Relaxed surfaces of MgTiO3 (R-3)

Miller indices refer to the conventional cell with roughly a = 5.0 Å, c = 13.9 Å. A slab's termination, or an adsorbate's site, needn't be the most stable one. Unless it was free, the lattice is the bulk crystal's, which may come from another functional.

A (10-14) slab (8 Mg, 24 O and 8 Ti atoms), relaxed in r2SCAN:
40
Lattice="5.0537 0 0 0 7.4473 0 0 0 25.3916" pbc="T T F"
O 1.017 6.17 7.422
O 1.886 3.504 8.102
O 3.337 7.217 8.065
Ti 2.353 5.268 8.4
Mg 2.428 1.496 8.532
Ti 4.952 6.74 8.711
Mg 0.101 3.162 8.983
O 4.179 4.912 9.025
O 0.593 1.105 9.096
O 1.523 5.795 9.928
O 3.511 2.233 10.049
O 4.336 6.975 10.793
O 0.841 3.167 10.865
Ti 5.041 1.205 11.082
Mg 5.046 5.024 11.152
Ti 2.532 2.785 11.548
Mg 2.52 6.481 11.569
O 1.67 0.873 11.816
O 3.221 4.482 11.879
O 4.057 1.803 12.569
O 0.996 5.645 12.823
O 1.833 2.966 13.512
O 3.383 6.574 13.576
Mg 2.533 0.966 13.822
Ti 2.522 4.662 13.843
Mg 0.007 2.423 14.24
Ti 0.013 6.242 14.31
O 4.213 4.28 14.526
O 0.718 0.472 14.599
O 1.542 5.215 15.343
O 3.531 1.653 15.463
O 4.461 6.342 16.296
O 0.875 2.535 16.367
Mg 4.953 4.285 16.409
Ti 0.101 0.707 16.68
Mg 2.626 5.951 16.859
Ti 2.7 2.18 16.992
O 1.717 0.23 17.326
O 3.168 3.943 17.29
O 4.037 1.277 17.97

A (0001) slab (6 Mg, 18 O and 6 Ti atoms), relaxed in r2SCAN:
30
Lattice="5.0537 0 0 -2.5269 4.3767 0 0 0 27.9896" pbc="T T F"
Mg 0 0 7.975
O 1.865 0.045 8.258
O 4.082 1.593 8.258
O 1.633 2.739 8.258
Ti 0 2.918 9.085
Ti 2.527 1.459 9.579
O 0.851 1.594 10.456
O -1.572 2.843 10.456
O 0.721 4.316 10.456
Mg 0 0 11.417
Mg 0 2.918 11.962
O 1.545 0.085 12.886
O 4.207 1.296 12.886
O 1.828 2.996 12.886
Ti 2.527 1.459 13.667
Ti 0 0 14.323
O 3.374 0.163 15.104
O 0.981 1.373 15.104
O 3.226 2.84 15.104
Mg 0 2.918 16.027
Mg 2.527 1.459 16.572
O -0.721 1.519 17.534
O 1.572 2.993 17.534
O -0.851 4.241 17.534
Ti 0 0 18.411
Ti 0 2.918 18.905
O 0.662 1.414 19.732
O -1.633 3.096 19.732
O 0.971 4.243 19.732
Mg 2.527 1.459 20.015

A (10-17) slab (12 Mg, 36 O and 12 Ti atoms), relaxed in r2SCAN:
60
Lattice="5.0537 0 0 -2.5269 11.2115 0 0 0 26.2813" pbc="T T F"
O -1.445 8.524 7.456
O 0.885 9.599 7.774
Mg 2.544 0.044 8.202
O 0.661 0.009 8.506
Ti -0.091 7.96 8.634
Ti 2.528 9.444 8.553
O -0.573 6.179 8.772
O 3.419 1.496 9.113
O 1.711 7.779 9.389
O 0.831 2.675 9.651
Mg -0.057 4.435 9.702
Mg 2.683 6.101 9.707
O -0.959 8.899 9.95
Ti -0.052 0.833 10.23
O 3.146 4.18 10.303
Ti 2.468 2.391 10.414
O 1.761 10.313 10.449
O 1.02 5.493 10.999
O 1.626 0.657 11.116
Mg 2.496 8.471 11.288
Mg -0.02 10.036 11.381
O 3.385 6.596 11.528
O 4.052 1.743 11.64
O 0.69 8.137 12.17
O 1.823 3.077 12.338
Ti 2.522 4.781 12.26
Ti 0.012 6.409 12.285
O -1.552 9.486 12.742
O -0.83 4.607 13.006
Mg 2.547 1.256 13.114
Mg -0.02 2.73 13.167
O 0.83 10.591 13.275
O 1.552 5.712 13.539
O 0.704 0.909 13.943
Ti -0.012 8.789 13.997
Ti 2.532 10.417 14.021
O -0.69 7.062 14.111
O 3.529 2.243 14.641
O 1.668 8.602 14.753
Mg 0.02 5.162 14.9
Mg 2.558 6.727 14.994
O 0.901 3.33 15.166
O -1.02 9.705 15.282
O 3.293 4.885 15.832
Ti 0.059 1.595 15.868
O 1.907 11.018 15.978
Ti 2.579 3.154 16.051
O 0.959 6.299 16.331
O 1.696 1.312 16.631
Mg 2.371 9.097 16.575
Mg 0.057 10.763 16.579
O 3.342 7.419 16.892
O 4.162 2.491 17.168
O 0.573 9.02 17.51
Ti 0.091 7.239 17.647
Ti 2.525 5.754 17.728
O 1.865 3.978 17.775
Mg -0.017 3.943 18.08
O -0.885 5.599 18.507
O 1.445 6.674 18.825

A (01-12) slab (6 Mg, 18 O and 6 Ti atoms), relaxed in r2SCAN:
30
Lattice="5.0537 0 0 0 5.47 0 0 0 24.4908" pbc="T T F"
O 0.701 3.521 7.4
O 1.617 0.856 7.518
Mg 2.392 4.463 7.82
Ti 0.204 1.876 7.926
O 3.998 0.312 8.385
O 3.472 2.886 8.548
Ti 2.647 1.397 9.265
Mg 4.988 4.268 9.279
O 0.855 2.148 9.647
O 1.807 4.936 9.763
O 3.249 1.283 11.026
O 4.2 4.064 11.162
Mg 0.003 2.126 11.491
Ti 2.517 4.812 11.458
O 1.535 3.415 12.203
O 0.992 0.522 12.288
Mg 2.524 1.81 13
Ti 0.01 4.595 13.033
O 3.381 5.343 13.329
O 4.332 2.653 13.465
O 0.719 4.471 14.727
O 1.672 1.789 14.844
Ti 4.933 2.539 15.226
Mg 2.592 5.138 15.211
O 4.108 1.05 15.943
O 3.582 3.624 16.106
Ti 2.323 2.06 16.565
Mg 0.134 4.943 16.67
O 0.909 3.08 16.973
O 1.826 0.415 17.091
